Relaxed structures from a DFT study of Ruddlesden-Popper Sr3Ti2O7 with 2 Al for Ti and 1 O vacancy in 2 formula units; lowest arrangement found, stress-free

They can include metastable forms, forms that only their symmetry keeps from distorting, and reference structures, such as a clean host or a free molecule. Many lattices were held, and may come from another functional. Learned potentials proposed many of the starting structures, and made any amorphous part.

A crystal, started in the Ruddlesden–Popper n = 2 structure (Al2Sr6Ti2O13), relaxed in PBEsol with the lattice free:
{"group": "Cmmm", "cell": {"a": 5.387, "b": 20.254, "c": 5.385}, "sites": [["Al", "4i", 0, 0.3909, 0], ["O", "2d", 0, 0, 0.5], ["O", "4i", 0, 0.3022, 0], ["O", "4j", 0, 0.1907, 0.5], ["O", "16r", 0.2402, 0.4093, 0.2407], ["Sr", "2a", 0, 0, 0], ["Sr", "2c", 0, 0.5, 0.5], ["Sr", "4i", 0, 0.1829, 0], ["Sr", "4j", 0, 0.3164, 0.5], ["Ti", "4j", 0, 0.0947, 0.5]]}

A crystal, started in the Ruddlesden–Popper n = 2 structure (Al2Sr6Ti2O13), relaxed in r2SCAN+rVV10 with the lattice free:
{"group": "Cmmm", "cell": {"a": 5.386, "b": 20.317, "c": 5.385}, "sites": [["Al", "4i", 0, 0.391, 0], ["O", "2d", 0, 0, 0.5], ["O", "4i", 0, 0.3028, 0], ["O", "4j", 0, 0.1905, 0.5], ["O", "16r", 0.2398, 0.4092, 0.2402], ["Sr", "2a", 0, 0, 0], ["Sr", "2c", 0, 0.5, 0.5], ["Sr", "4i", 0, 0.1831, 0], ["Sr", "4j", 0, 0.3162, 0.5], ["Ti", "4j", 0, 0.0946, 0.5]]}

A crystal, started in the Ruddlesden–Popper n = 2 structure (Al2Sr6Ti2O13), relaxed in LDA with the lattice free:
{"group": "Cmmm", "cell": {"a": 5.334, "b": 20.054, "c": 5.333}, "sites": [["Al", "4i", 0, 0.3911, 0], ["O", "2d", 0, 0, 0.5], ["O", "4i", 0, 0.3021, 0], ["O", "4j", 0, 0.1911, 0.5], ["O", "16r", 0.2402, 0.4094, 0.2407], ["Sr", "2a", 0, 0, 0], ["Sr", "2c", 0, 0.5, 0.5], ["Sr", "4i", 0, 0.1829, 0], ["Sr", "4j", 0, 0.3163, 0.5], ["Ti", "4j", 0, 0.0948, 0.5]]}
